Relaxed point defects in Zn3WN4 (Pmn21)

Each is one defect in a periodic cell, named by the atoms that it adds and removes. Nearby atoms may have rearranged, and its site needn't be the most stable one. Unless it was free, the lattice is the bulk crystal's, which may come from another functional.

One N vacancy (N31W8Zn24, charge +3), loosely relaxed in r2SCAN:
63
Lattice="6.5143 5.6347 -5.3081 6.5143 -5.6347 -5.3081 -6.5143 5.6347 -5.3081" pbc="T T T"
N 6.517 4.668 -14.046
Zn 4.885 3.738 -13.302
Zn 8.15 3.738 -13.303
W 3.272 6.569 -13.277
N 3.273 0.968 -11.41
N 9.76 0.969 -11.408
N 3.301 6.561 -11.39
N 6.517 0.821 -11.245
N 1.56 3.792 -11.245
N 5.048 3.811 -11.217
N 7.987 3.812 -11.22
N 1.539 9.4 -11.243
Zn 1.647 1.887 -10.671
Zn 4.904 1.847 -10.606
Zn 8.128 1.846 -10.605
Zn 3.245 4.68 -10.591
W 6.52 4.734 -10.646
Zn 1.587 7.473 -10.621
N 6.517 -0.97 -8.776
N 6.516 4.596 -8.84
N 0.002 4.677 -8.77
N 3.25 -0.826 -8.586
N 9.785 -0.825 -8.585
N 4.781 1.823 -8.581
N 8.25 1.822 -8.58
N -1.727 1.854 -8.603
N 1.73 1.855 -8.603
N 3.27 4.813 -8.577
N -1.719 7.461 -8.59
N 1.725 7.461 -8.59
Zn 0.002 1.001 -8.451
Zn 4.893 -1.857 -7.952
Zn 8.141 -1.857 -7.953
W 3.245 0.934 -7.97
Zn 6.516 0.937 -7.989
Zn 4.854 3.731 -7.953
Zn 8.178 3.73 -7.955
Zn -1.627 3.772 -7.987
Zn 1.632 3.773 -7.987
W -3.245 6.57 -7.96
Zn 0.004 6.57 -7.976
W 3.251 6.571 -7.958
N 3.219 0.926 -6.083
N 6.516 0.792 -5.962
N -1.554 3.825 -5.963
N 1.56 3.825 -5.963
N 6.517 -4.844 -5.933
N 4.96 -1.843 -5.936
N 4.98 3.766 -5.933
Zn 4.872 -3.749 -5.363
Zn 3.274 -0.957 -5.284
W 6.518 -0.965 -5.323
Zn 4.931 1.839 -5.312
Zn -3.29 4.729 -5.319
W 0.003 4.69 -5.322
Zn 3.293 4.729 -5.319
W 6.517 4.652 -5.326
Zn -1.94 2.1 -5.202
Zn 1.946 2.098 -5.202
N 3.248 -0.822 -3.269
N -1.695 1.828 -3.279
N 1.701 1.827 -3.279
Zn 0.005 0.982 -2.659

One N vacancy (N31W8Zn24, charge -3), loosely relaxed in r2SCAN:
63
Lattice="6.5143 5.6347 -5.3081 6.5143 -5.6347 -5.3081 -6.5143 5.6347 -5.3081" pbc="T T T"
N 6.513 4.652 -14.052
Zn 4.858 3.747 -13.271
Zn 8.168 3.748 -13.272
N 3.231 0.963 -11.386
N 9.795 0.961 -11.385
N 3.273 6.594 -11.407
N 6.512 0.817 -11.333
N 1.539 3.79 -11.199
N 4.977 3.799 -11.236
N 8.048 3.798 -11.237
N 1.541 9.417 -11.238
Zn 4.903 1.854 -10.655
Zn 8.123 1.852 -10.654
Zn 1.606 1.906 -10.604
Zn 3.216 4.679 -10.609
W 6.513 4.686 -10.614
Zn 1.6 7.465 -10.608
W -0.002 4.689 -10.35
N 6.513 -0.945 -8.805
N 6.513 4.657 -8.744
N 3.282 -0.836 -8.6
N 9.744 -0.838 -8.6
N -1.734 1.768 -8.587
N 1.73 1.77 -8.586
N 4.811 1.838 -8.613
N 8.214 1.837 -8.611
N 3.293 4.859 -8.583
N -1.774 7.483 -8.586
N 1.77 7.483 -8.585
Zn -1.386 3.878 -8.19
Zn 1.383 3.877 -8.19
Zn 0 6.302 -8.195
Zn -0.001 0.949 -7.971
W 3.273 0.935 -7.971
W 9.754 0.934 -7.97
Zn 4.854 3.747 -7.965
Zn 8.17 3.746 -7.965
W 3.302 6.613 -7.956
Zn 4.936 -1.843 -7.891
Zn 8.09 -1.844 -7.893
Zn 6.511 0.906 -7.911
N 3.237 0.96 -6.1
N -1.535 3.806 -6.022
N 1.531 3.806 -6.022
N 6.513 -4.848 -5.93
N 4.97 -1.844 -5.887
N -0.002 0.816 -5.931
N 6.513 0.812 -5.893
N 4.97 3.782 -5.93
W -0.002 4.693 -5.37
Zn 4.904 -3.729 -5.296
Zn 3.293 -0.955 -5.3
Zn 4.91 1.83 -5.3
Zn -1.623 1.913 -5.334
Zn 1.619 1.912 -5.333
Zn -3.238 4.683 -5.343
Zn 3.235 4.68 -5.344
W 6.513 4.663 -5.307
N 3.219 -0.777 -3.275
N -1.674 1.881 -3.292
N 1.671 1.88 -3.292
Zn -0.002 0.948 -2.664
W 3.21 0.977 -2.649

One N vacancy (N31W8Zn24, charge -1), loosely relaxed in r2SCAN:
63
Lattice="6.5143 5.6347 -5.3081 6.5143 -5.6347 -5.3081 -6.5143 5.6347 -5.3081" pbc="T T T"
N 6.516 4.563 -14.164
Zn 4.883 3.764 -13.307
Zn 8.149 3.765 -13.305
W 3.299 6.603 -13.265
N 3.265 0.971 -11.395
N 9.767 0.972 -11.395
N 3.35 6.616 -11.391
N 4.977 3.813 -11.251
N 8.058 3.813 -11.251
N 1.563 9.424 -11.305
N 6.516 0.817 -11.245
N 1.549 3.806 -11.229
W 6.517 4.782 -10.844
Zn 1.602 1.86 -10.613
Zn 4.901 1.878 -10.611
Zn 8.13 1.878 -10.611
Zn 3.271 4.714 -10.601
Zn 1.667 7.52 -10.641
N 6.517 4.786 -8.861
N 0.003 4.678 -8.753
N 6.516 -0.952 -8.747
N 3.248 -0.797 -8.595
N 9.785 -0.798 -8.597
N -1.662 1.82 -8.576
N 1.666 1.819 -8.575
N 4.776 1.843 -8.583
N 8.257 1.843 -8.583
N 3.248 4.83 -8.582
N -1.712 7.476 -8.598
N 1.717 7.477 -8.596
Zn 4.948 3.808 -8.052
Zn 8.085 3.807 -8.051
Zn 4.867 -1.854 -7.961
Zn 8.166 -1.854 -7.961
W 3.221 0.969 -7.956
Zn 6.517 0.965 -7.977
Zn -1.63 3.748 -7.96
Zn 1.637 3.749 -7.962
W -3.252 6.599 -7.957
Zn 0.002 6.588 -7.982
W 3.257 6.599 -7.957
Zn 0.003 0.775 -7.772
N 3.169 0.981 -6.081
N 6.517 -4.816 -5.953
N 4.956 3.789 -5.996
N 4.972 -1.828 -5.92
N 6.518 0.828 -5.935
N -1.521 3.77 -5.924
N 1.526 3.768 -5.925
W 6.516 4.66 -5.391
Zn 4.917 -3.775 -5.305
Zn 3.25 -0.924 -5.292
W 6.519 -0.94 -5.311
Zn -1.372 1.781 -5.299
Zn 1.381 1.782 -5.3
Zn 4.855 1.885 -5.335
Zn -3.252 4.678 -5.332
W 0.003 4.682 -5.31
Zn 3.256 4.679 -5.333
N 3.272 -0.806 -3.273
N -1.738 1.87 -3.255
N 1.741 1.868 -3.256
Zn 0.002 0.942 -2.704

One N vacancy (N31W8Zn24, charge -2, atomic moments summing to 0.8 μB), loosely relaxed in r2SCAN:
63
Lattice="6.5143 5.6347 -5.3081 6.5143 -5.6347 -5.3081 -6.5143 5.6347 -5.3081" pbc="T T T"
N 6.513 4.657 -14.064
Zn 4.864 3.76 -13.274
Zn 8.162 3.761 -13.274
N 3.244 0.972 -11.4
N 9.782 0.972 -11.399
N 3.265 6.598 -11.408
N 6.512 0.81 -11.332
N 1.536 3.807 -11.18
N 4.975 3.803 -11.239
N 8.05 3.801 -11.239
N 1.544 9.427 -11.245
Zn 4.908 1.86 -10.651
Zn 1.608 1.896 -10.608
Zn 8.116 1.858 -10.65
Zn 3.234 4.691 -10.611
W 6.513 4.686 -10.615
Zn 1.597 7.482 -10.619
W -0.002 4.683 -10.393
N 6.512 -0.954 -8.798
N 6.512 4.659 -8.744
N 3.286 -0.833 -8.595
N 9.739 -0.835 -8.595
N -1.733 1.78 -8.587
N 1.73 1.783 -8.586
N 4.807 1.84 -8.611
N 8.217 1.838 -8.609
N 3.222 4.828 -8.577
N -1.756 7.493 -8.588
N 1.754 7.493 -8.587
Zn 0 6.348 -8.2
Zn -1.384 3.819 -8.133
Zn 1.379 3.822 -8.132
Zn -0.001 0.941 -7.976
W 3.273 0.938 -7.969
W 9.752 0.936 -7.97
Zn 4.84 3.755 -7.973
Zn 8.184 3.754 -7.973
W 3.271 6.599 -7.965
Zn 4.924 -1.859 -7.9
Zn 8.1 -1.86 -7.901
Zn 6.511 0.913 -7.92
N 3.245 0.964 -6.099
N -1.535 3.801 -6.009
N 1.531 3.801 -6.01
N 6.514 -4.834 -5.935
N 4.973 -1.827 -5.871
N -0.002 0.814 -5.934
N 6.512 0.817 -5.904
N 4.968 3.794 -5.937
W -0.002 4.69 -5.362
Zn 4.903 -3.739 -5.3
Zn 3.276 -0.945 -5.303
Zn 4.913 1.849 -5.312
Zn -1.624 1.902 -5.33
Zn 1.62 1.902 -5.329
Zn -3.24 4.689 -5.342
Zn 3.237 4.688 -5.342
W 6.513 4.673 -5.318
N 3.289 -0.808 -3.269
N -1.695 1.857 -3.286
N 1.692 1.856 -3.285
Zn -0.002 0.945 -2.668
W 3.241 0.964 -2.658

One W vacancy (N32W7Zn24, charge -5, atomic moments summing to 0.7 μB), loosely relaxed in r2SCAN:
63
Lattice="6.5143 5.6347 -5.3081 6.5143 -5.6347 -5.3081 -6.5143 5.6347 -5.3081" pbc="T T T"
N 6.51 4.648 -14.039
Zn 4.835 3.758 -13.26
Zn 8.185 3.76 -13.26
N 3.234 0.925 -11.422
N 9.794 0.929 -11.421
N 3.306 6.61 -11.429
N 1.651 3.773 -11.293
N 6.514 0.927 -11.194
N 4.996 3.815 -11.244
N 8.032 3.816 -11.243
N 1.548 9.43 -11.233
Zn 4.868 1.88 -10.651
Zn 8.159 1.88 -10.652
Zn 1.542 2.016 -10.661
Zn 3.149 4.689 -10.653
W 6.514 4.684 -10.608
Zn 1.607 7.397 -10.637
W -0.002 10.286 -10.605
N 6.513 -0.966 -8.967
N 6.51 4.645 -8.731
N 3.245 -0.803 -8.609
N 9.779 -0.802 -8.609
N -1.691 1.8 -8.614
N 1.687 1.8 -8.613
N 4.76 1.844 -8.627
N 8.264 1.844 -8.626
N 3.303 4.821 -8.596
N -1.756 7.498 -8.602
N 1.753 7.499 -8.6
Zn -1.611 3.767 -8.171
Zn 1.609 3.769 -8.173
Zn -0.002 6.574 -8.109
Zn 6.514 0.776 -7.974
Zn -0.002 0.946 -7.958
W 3.236 0.949 -7.988
W 9.79 0.95 -7.988
W 3.281 6.58 -7.967
Zn 5.045 -1.796 -7.865
Zn 7.982 -1.797 -7.867
Zn 4.875 3.724 -7.95
Zn 8.143 3.725 -7.948
N -0.002 4.7 -7.943
N 3.205 0.974 -6.121
N 6.513 1.087 -6.084
N 4.873 -1.851 -5.98
N 6.512 -4.868 -5.91
N -0.002 0.817 -5.933
N -1.617 3.742 -5.9
N 1.615 3.744 -5.903
N 4.962 3.795 -5.927
W -0.002 4.691 -5.62
Zn 4.972 -3.611 -5.354
Zn 3.364 -0.948 -5.346
Zn 4.905 1.761 -5.33
Zn -1.616 1.884 -5.281
Zn 1.613 1.885 -5.284
Zn -3.243 4.678 -5.314
Zn 3.24 4.68 -5.313
N 3.207 -0.817 -3.288
N -1.686 1.809 -3.27
N 1.683 1.806 -3.272
W 3.231 0.943 -2.66
Zn -0.002 0.934 -2.617

One interstitial N atom (N33W8Zn24, charge +1), loosely relaxed in r2SCAN:
65
Lattice="6.5143 5.6347 -5.3081 6.5143 -5.6347 -5.3081 -6.5143 5.6347 -5.3081" pbc="T T T"
N 6.49 4.59 -14.014
Zn 4.837 3.729 -13.238
Zn 8.165 3.738 -13.244
N 9.75 0.935 -11.411
N 3.325 0.952 -11.375
N 3.279 6.606 -11.429
N 6.532 0.798 -11.23
N 4.989 3.783 -11.22
N 8.073 3.777 -11.216
N 1.599 3.88 -11.247
N 1.563 9.361 -11.233
N 0.601 0.836 -10.791
Zn 4.968 1.87 -10.577
Zn 8.119 1.852 -10.612
W 0.022 4.68 -10.601
W 6.533 4.667 -10.613
Zn 3.315 4.752 -10.615
Zn 1.646 7.449 -10.595
W 0.051 10.193 -10.558
Zn 2.02 2.152 -10.46
N 6.515 -0.97 -8.735
N 0.019 4.666 -8.742
N 6.527 4.667 -8.74
N 3.239 -0.814 -8.56
N 9.78 -0.815 -8.583
N -1.68 1.825 -8.614
N 4.823 1.829 -8.554
N 8.242 1.824 -8.586
N 3.276 4.822 -8.59
N -1.724 7.448 -8.551
N 1.699 7.452 -8.571
N 1.76 1.867 -8.477
Zn 4.87 -1.863 -7.966
Zn 8.158 -1.866 -7.962
Zn 0.023 0.93 -7.964
W 9.788 0.95 -7.979
Zn 8.16 3.739 -7.957
W 3.246 6.584 -7.975
W 3.292 0.945 -7.912
Zn 6.531 0.929 -7.939
Zn -1.608 3.755 -7.941
Zn 1.655 3.796 -7.904
Zn 4.889 3.753 -7.926
W -3.254 6.569 -7.934
Zn -0.009 6.568 -7.941
N 3.281 0.932 -6.05
N 4.979 -1.809 -5.944
N 0.016 0.805 -5.913
N 6.527 0.806 -5.905
N 4.969 3.73 -5.908
N -1.537 3.804 -5.924
N 1.556 3.793 -5.893
Zn -1.621 1.894 -5.359
Zn 4.639 -3.602 -5.278
Zn 3.256 -0.936 -5.272
Zn 4.903 1.848 -5.27
Zn 1.658 1.878 -5.312
Zn -3.245 4.691 -5.274
W 0.009 4.673 -5.289
Zn 3.297 4.659 -5.308
N -1.77 1.872 -3.33
N 3.268 -0.832 -3.239
N 1.72 1.838 -3.243
Zn -0.041 0.995 -2.989
N -0.417 0.706 -0.909

One interstitial N atom (N33W8Zn24, charge +3), loosely relaxed in r2SCAN:
65
Lattice="6.5143 5.6347 -5.3081 6.5143 -5.6347 -5.3081 -6.5143 5.6347 -5.3081" pbc="T T T"
N 6.527 4.559 -14.035
W 3.273 6.564 -13.263
Zn 4.843 3.726 -13.216
Zn 8.208 3.722 -13.221
N 3.312 0.947 -11.378
N 9.751 0.927 -11.398
N 3.261 6.585 -11.4
N 6.528 0.786 -11.236
N 1.581 3.846 -11.243
N 4.994 3.771 -11.208
N 8.08 3.769 -11.209
N 1.547 9.358 -11.203
N 0.596 0.889 -10.901
Zn 8.101 1.839 -10.605
Zn 4.977 1.855 -10.577
W 0.012 4.686 -10.602
Zn 3.315 4.734 -10.611
W 6.537 4.654 -10.612
Zn 1.637 7.424 -10.577
W 0.044 10.182 -10.548
Zn 2.092 2.182 -10.426
N 0.004 4.668 -8.75
N 6.522 -0.978 -8.735
N 6.531 4.654 -8.726
N 3.251 -0.812 -8.571
N 9.789 -0.831 -8.564
N -1.678 1.812 -8.586
N 8.255 1.817 -8.576
N 3.276 4.796 -8.576
N 1.707 7.449 -8.562
N -1.716 7.463 -8.565
N 4.828 1.822 -8.55
N 1.752 1.865 -8.501
Zn 4.878 -1.867 -7.979
Zn 8.16 -1.876 -7.964
Zn 6.546 0.914 -7.951
Zn 4.89 3.739 -7.954
Zn 8.168 3.722 -7.967
W 3.242 6.564 -7.964
W 3.295 0.939 -7.923
Zn 0.029 0.987 -7.931
Zn -1.617 3.757 -7.933
Zn 1.63 3.8 -7.91
W -3.245 6.569 -7.944
Zn -0.009 6.571 -7.943
N 3.289 0.942 -6.06
N 4.97 -1.813 -5.948
N 0.017 0.797 -5.908
N 6.517 0.806 -5.914
N -1.536 3.79 -5.925
N 1.558 3.789 -5.907
N 4.989 3.777 -5.897
Zn -1.64 1.888 -5.357
Zn 3.247 -0.927 -5.279
Zn 4.901 1.819 -5.273
Zn 1.664 1.885 -5.326
Zn -3.226 4.684 -5.286
W 0.011 4.665 -5.293
Zn 3.253 4.681 -5.273
Zn 4.528 -3.539 -5.205
N 1.734 1.833 -3.257
N -1.773 1.86 -3.313
N 3.265 -0.834 -3.244
Zn -0.034 0.996 -3.124
N -0.408 0.92 -0.917

One interstitial N atom (N33W8Zn24, charge -1), loosely relaxed in r2SCAN:
65
Lattice="6.5143 5.6347 -5.3081 6.5143 -5.6347 -5.3081 -6.5143 5.6347 -5.3081" pbc="T T T"
N 6.544 4.673 -14.061
Zn 4.885 3.78 -13.288
Zn 8.049 3.687 -13.169
N 3.249 1.117 -11.564
N 9.766 0.979 -11.414
N 3.25 6.614 -11.409
N 1.545 3.817 -11.254
N 4.952 3.821 -11.255
N 1.484 9.389 -11.349
N 6.462 0.834 -11.249
N 8.012 3.765 -11.136
Zn 8.109 1.84 -10.614
Zn 1.642 1.899 -10.595
Zn 4.857 1.906 -10.602
W 0.013 4.705 -10.612
Zn 3.247 4.705 -10.633
W 6.486 4.704 -10.612
Zn 1.6 7.516 -10.631
W 0.032 10.334 -10.629
N 3.218 -0.358 -9.322
N 6.471 -0.956 -8.756
N 0.014 4.73 -8.749
N 6.486 4.727 -8.749
N -1.703 7.525 -8.661
N 9.763 -0.807 -8.58
N -1.719 1.819 -8.597
N 8.216 1.815 -8.595
N 1.671 1.962 -8.563
N 4.82 1.957 -8.572
N 3.251 4.862 -8.598
N 1.689 7.46 -8.604
W 3.247 1.009 -8.075
Zn 8.119 3.75 -8.076
Zn -1.615 3.753 -8.076
Zn 8.127 -1.854 -7.979
N 3.248 -1.026 -8.046
Zn 0.024 0.957 -7.983
Zn 6.469 0.961 -7.979
W 9.764 0.956 -7.966
Zn -0.039 6.612 -7.976
W 3.252 6.619 -7.974
Zn 4.963 -1.941 -7.872
Zn 1.628 3.836 -7.935
Zn 4.874 3.832 -7.936
N 3.251 0.991 -6.101
N 0.002 0.824 -5.956
N 6.498 0.827 -5.954
N -1.497 3.754 -6.036
N 6.552 -4.802 -5.942
N 1.53 3.868 -5.914
N 4.974 3.869 -5.915
N 5.002 -1.865 -5.835
Zn -3.257 4.68 -5.815
Zn 3.249 -0.869 -5.382
Zn 1.64 1.902 -5.399
Zn 4.858 1.906 -5.397
Zn 4.908 -3.789 -5.308
Zn -1.613 1.876 -5.324
W -0.042 4.701 -5.323
Zn 3.252 4.714 -5.302
N 1.689 1.891 -3.354
N 3.25 -0.812 -3.287
N -1.7 1.826 -3.297
W 3.25 1.016 -2.776
Zn 0.027 0.973 -2.669

One interstitial N atom (N33W8Zn24, charge -3), loosely relaxed in r2SCAN:
65
Lattice="6.5143 5.6347 -5.3081 6.5143 -5.6347 -5.3081 -6.5143 5.6347 -5.3081" pbc="T T T"
N 6.401 4.601 -14.128
Zn 4.833 3.691 -13.283
Zn 8.137 3.923 -13.307
W 3.258 6.559 -13.264
N 3.257 0.948 -11.445
N 3.258 6.573 -11.405
N 6.533 0.812 -11.258
N 9.771 1.021 -11.301
N 1.506 3.772 -11.288
N 5.01 3.774 -11.287
N 1.538 9.436 -11.272
N 8.059 3.849 -11.238
Zn 8.11 1.913 -10.611
W 0.022 4.68 -10.604
W 6.495 4.681 -10.603
Zn 1.669 7.537 -10.564
Zn 1.66 1.885 -10.464
Zn 4.851 1.89 -10.46
Zn 3.258 4.52 -10.458
N 3.26 2.905 -9.024
N 6.629 -1.036 -8.82
N 0.05 4.646 -8.734
N 6.463 4.645 -8.733
N 3.258 -0.791 -8.64
N 9.772 -0.84 -8.618
N -1.752 1.85 -8.58
N 8.268 1.85 -8.579
N 3.246 5.285 -8.594
N -1.715 7.428 -8.623
N 1.641 7.645 -8.566
N 1.437 1.461 -8.531
N 5.081 1.459 -8.527
Zn 1.7 3.634 -8.059
Zn 4.822 3.623 -8.056
Zn 8.198 -1.945 -7.975
Zn 4.893 -1.714 -7.999
W 3.258 1.07 -8.041
Zn -1.616 3.763 -7.981
Zn 8.131 3.763 -7.981
Zn 0.035 6.594 -7.974
Zn -0.19 0.789 -7.88
Zn 6.708 0.786 -7.879
W 3.256 6.879 -7.888
N 3.257 1.029 -6.125
N 6.494 -4.823 -5.951
N -1.536 3.801 -5.964
N 1.561 3.79 -6.018
N 4.955 3.79 -6.016
N 4.971 -1.786 -5.93
N -0.066 0.82 -5.859
N 6.582 0.82 -5.858
Zn 3.258 -0.865 -5.376
Zn 1.615 1.877 -5.37
Zn 4.9 1.876 -5.37
W 0.033 4.674 -5.365
Zn 3.257 4.73 -5.391
W 6.484 4.674 -5.366
Zn 4.918 -3.722 -5.304
Zn -1.668 1.902 -5.258
Zn -3.256 4.695 -5.31
N 3.258 -0.845 -3.312
N 1.715 1.792 -3.314
N -1.643 2.007 -3.26
W 3.258 0.922 -2.679
Zn -0.036 0.959 -2.667

One interstitial N atom (N33W8Zn24, charge +2, atomic moments summing to 0.8 μB), loosely relaxed in r2SCAN:
65
Lattice="6.5143 5.6347 -5.3081 6.5143 -5.6347 -5.3081 -6.5143 5.6347 -5.3081" pbc="T T T"
N 6.526 4.564 -14.03
W 3.274 6.572 -13.272
Zn 4.843 3.72 -13.221
Zn 8.212 3.72 -13.223
N 9.75 0.933 -11.402
N 3.317 0.952 -11.38
N 3.266 6.595 -11.412
N 6.519 0.786 -11.234
N 4.99 3.779 -11.212
N 8.076 3.768 -11.211
N 1.584 3.869 -11.248
N 1.547 9.359 -11.213
N 0.585 0.884 -10.886
Zn 8.102 1.837 -10.618
Zn 4.97 1.865 -10.577
W 0.011 4.684 -10.6
Zn 3.31 4.745 -10.611
W 6.536 4.655 -10.612
Zn 1.634 7.43 -10.583
W 0.046 10.201 -10.554
Zn 2.075 2.187 -10.447
N 6.52 -0.976 -8.738
N 0.009 4.661 -8.746
N 6.536 4.658 -8.733
N 3.255 -0.814 -8.565
N 9.79 -0.829 -8.568
N -1.675 1.813 -8.59
N 4.831 1.829 -8.551
N 8.25 1.808 -8.588
N 3.282 4.806 -8.575
N 1.705 7.444 -8.566
N -1.719 7.456 -8.566
N 1.761 1.863 -8.507
Zn 4.88 -1.87 -7.965
Zn 8.157 -1.874 -7.963
Zn 8.171 3.717 -7.968
W 3.247 6.571 -7.966
W 3.298 0.944 -7.923
Zn 6.541 0.916 -7.943
Zn 0.037 0.968 -7.949
Zn 4.9 3.749 -7.938
Zn -1.613 3.751 -7.929
Zn 1.642 3.791 -7.911
W -3.248 6.571 -7.94
Zn -0.012 6.564 -7.942
N 3.278 0.938 -6.06
N 4.969 -1.806 -5.939
N 0.019 0.798 -5.914
N 6.513 0.811 -5.91
N -1.542 3.79 -5.919
N 1.56 3.794 -5.903
N 4.988 3.765 -5.891
Zn -1.635 1.881 -5.352
Zn 3.247 -0.928 -5.268
Zn 4.892 1.827 -5.276
Zn 1.661 1.887 -5.323
Zn -3.235 4.691 -5.279
W 0.005 4.66 -5.291
Zn 3.263 4.683 -5.281
Zn 4.553 -3.549 -5.219
N 1.729 1.834 -3.257
N -1.763 1.859 -3.316
N 3.268 -0.835 -3.236
Zn -0.028 0.993 -3.078
N -0.437 0.851 -0.911

One interstitial N atom (N33W8Zn24, charge -2, atomic moments summing to 0.8 μB), loosely relaxed in r2SCAN:
65
Lattice="6.5143 5.6347 -5.3081 6.5143 -5.6347 -5.3081 -6.5143 5.6347 -5.3081" pbc="T T T"
N 6.429 4.623 -14.112
Zn 4.844 3.708 -13.277
Zn 8.136 3.894 -13.297
W 3.259 6.569 -13.262
N 3.257 0.947 -11.446
N 3.257 6.587 -11.403
N 6.535 0.807 -11.259
N 9.771 1.008 -11.323
N 1.518 3.771 -11.271
N 4.998 3.772 -11.272
N 1.533 9.435 -11.268
N 8.057 3.841 -11.241
Zn 8.116 1.908 -10.613
W 0.02 4.678 -10.603
W 6.496 4.678 -10.603
Zn 1.659 7.532 -10.576
Zn 1.635 1.861 -10.515
Zn 4.878 1.862 -10.514
Zn 3.258 4.547 -10.505
N 3.265 2.782 -9.029
N 6.6 -1.015 -8.804
N 3.257 -0.772 -8.652
N 0.048 4.652 -8.735
N 6.465 4.652 -8.735
N 9.772 -0.834 -8.602
N -1.753 1.854 -8.586
N 8.269 1.854 -8.586
N 3.248 5.189 -8.592
N -1.713 7.44 -8.619
N 1.661 7.616 -8.566
N 1.441 1.576 -8.528
N 5.077 1.569 -8.527
Zn 8.186 -1.928 -7.969
Zn 4.892 -1.743 -7.989
W 3.258 1.043 -8.037
Zn 1.706 3.673 -8.028
Zn 4.815 3.667 -8.025
Zn -1.618 3.766 -7.981
Zn 8.133 3.766 -7.981
Zn 0.026 6.592 -7.979
Zn -0.176 0.821 -7.889
Zn 6.696 0.818 -7.888
W 3.255 6.821 -7.903
N 3.257 1.016 -6.135
N 6.494 -4.827 -5.952
N -1.532 3.8 -5.959
N 1.565 3.791 -5.997
N 4.951 3.791 -5.996
N 4.972 -1.795 -5.933
N -0.055 0.814 -5.869
N 6.571 0.814 -5.869
Zn 3.258 -0.876 -5.365
Zn 1.619 1.875 -5.358
Zn 4.896 1.874 -5.359
W 0.03 4.674 -5.355
Zn 3.257 4.725 -5.353
W 6.485 4.675 -5.354
Zn 4.911 -3.727 -5.306
Zn -1.659 1.897 -5.269
Zn -3.257 4.691 -5.337
N 3.257 -0.837 -3.311
N 1.714 1.804 -3.31
N -1.664 1.978 -3.26
W 3.258 0.929 -2.681
Zn -0.026 0.957 -2.671

One interstitial W atom (N32W9Zn24, charge +6), loosely relaxed in r2SCAN:
65
Lattice="6.5143 5.6347 -5.3081 6.5143 -5.6347 -5.3081 -6.5143 5.6347 -5.3081" pbc="T T T"
N 6.547 4.725 -14.017
Zn 4.882 3.721 -13.7
Zn 8.139 3.767 -13.231
Zn 3.265 4.808 -11.753
N 3.243 6.779 -11.522
N 3.243 0.969 -11.37
N 9.755 0.993 -11.421
N 6.624 0.767 -11.283
N 7.971 3.828 -11.218
N 1.528 9.456 -11.213
N 1.76 3.716 -10.91
N 4.732 3.715 -10.891
Zn 1.467 1.633 -10.809
Zn 5.02 1.642 -10.822
Zn 8.131 1.919 -10.634
W 0.038 4.674 -10.569
W 6.452 4.674 -10.564
Zn 1.62 7.538 -10.596
W 0 10.313 -10.585
W 3.239 3.319 -9.66
N 6.458 -0.908 -8.706
N 1.851 1.99 -8.688
N 4.634 1.991 -8.686
N -0.085 4.729 -8.74
N 6.577 4.729 -8.735
N 3.247 -0.819 -8.561
N -1.69 1.938 -8.627
N 8.173 1.937 -8.626
N -1.712 7.442 -8.571
N 1.743 7.493 -8.571
N 9.758 -0.766 -8.515
N 3.235 4.708 -8.533
Zn 8.115 -1.911 -8.351
W 9.756 1.127 -8.07
Zn 0.029 6.614 -7.989
W 3.243 6.601 -7.958
Zn 4.869 -1.868 -7.922
Zn -0.135 0.915 -7.923
W 3.243 0.899 -7.919
Zn 6.609 0.925 -7.929
Zn -1.702 3.822 -7.923
Zn 8.194 3.818 -7.92
Zn 1.243 3.689 -7.734
Zn 5.241 3.689 -7.735
N 3.245 0.903 -6.088
N 6.375 -4.866 -5.976
N 5.032 -1.808 -5.908
N -0.066 0.779 -5.917
N 6.55 0.778 -5.919
N -1.55 3.822 -5.907
N 1.53 3.726 -5.816
N 4.959 3.729 -5.815
Zn 3.242 4.689 -5.401
Zn 4.864 -3.717 -5.326
Zn 3.243 -0.996 -5.29
Zn 1.596 1.771 -5.296
Zn 4.893 1.772 -5.297
Zn -1.651 1.907 -5.286
Zn -3.267 4.673 -5.277
W -0.022 4.676 -5.274
N 3.244 -0.781 -3.282
N 1.685 1.811 -3.263
N -1.772 1.858 -3.263
Zn -0.056 0.981 -2.681
W 3.243 0.954 -2.649

One interstitial W atom (N32W9Zn24, charge +5, atomic moments summing to 0.9 μB), loosely relaxed in r2SCAN:
65
Lattice="6.5143 5.6347 -5.3081 6.5143 -5.6347 -5.3081 -6.5143 5.6347 -5.3081" pbc="T T T"
N 6.542 4.72 -14.014
Zn 4.888 3.736 -13.572
Zn 8.139 3.761 -13.235
Zn 3.244 4.823 -11.679
N 3.241 6.784 -11.514
N 3.242 0.982 -11.36
N 9.755 0.99 -11.427
N 6.623 0.759 -11.289
N 7.974 3.818 -11.224
N 1.529 9.462 -11.213
N 1.724 3.724 -10.979
N 4.761 3.726 -10.97
Zn 1.444 1.699 -10.856
Zn 5.039 1.698 -10.855
Zn 8.131 1.913 -10.634
W 0.043 4.67 -10.586
W 6.445 4.671 -10.584
Zn 1.606 7.539 -10.612
W -0.006 10.307 -10.58
W 3.243 3.255 -9.571
N 6.467 -0.911 -8.705
N 1.802 1.946 -8.69
N 4.684 1.95 -8.689
N -0.077 4.72 -8.749
N 6.566 4.72 -8.747
N 3.248 -0.818 -8.555
N -1.693 1.932 -8.629
N 8.183 1.933 -8.629
N -1.715 7.455 -8.561
N 1.741 7.482 -8.58
N 9.758 -0.763 -8.527
N 3.242 4.694 -8.498
Zn 8.113 -1.902 -8.25
W 9.759 1.11 -8.065
Zn -0.075 0.951 -7.96
Zn 6.564 0.956 -7.96
Zn 0.026 6.602 -7.999
W 3.243 6.596 -7.961
Zn 4.873 -1.872 -7.927
W 3.245 0.9 -7.912
Zn -1.696 3.817 -7.927
Zn 8.188 3.816 -7.927
W -3.271 6.592 -7.948
Zn 1.259 3.696 -7.746
Zn 5.224 3.703 -7.744
N 3.245 0.913 -6.08
N 6.375 -4.875 -5.982
N 5.025 -1.816 -5.915
N -0.06 0.782 -5.935
N 6.543 0.783 -5.936
N -1.55 3.826 -5.905
N 1.53 3.724 -5.823
N 4.96 3.728 -5.82
Zn 3.243 4.68 -5.365
Zn 4.863 -3.723 -5.327
Zn 3.24 -0.994 -5.295
Zn 1.589 1.772 -5.288
Zn 4.898 1.778 -5.286
Zn -1.64 1.904 -5.303
Zn -3.266 4.69 -5.277
W -0.014 4.671 -5.271
N 3.246 -0.777 -3.277
N -1.771 1.85 -3.271
N 1.687 1.817 -3.255
Zn -0.057 0.968 -2.692
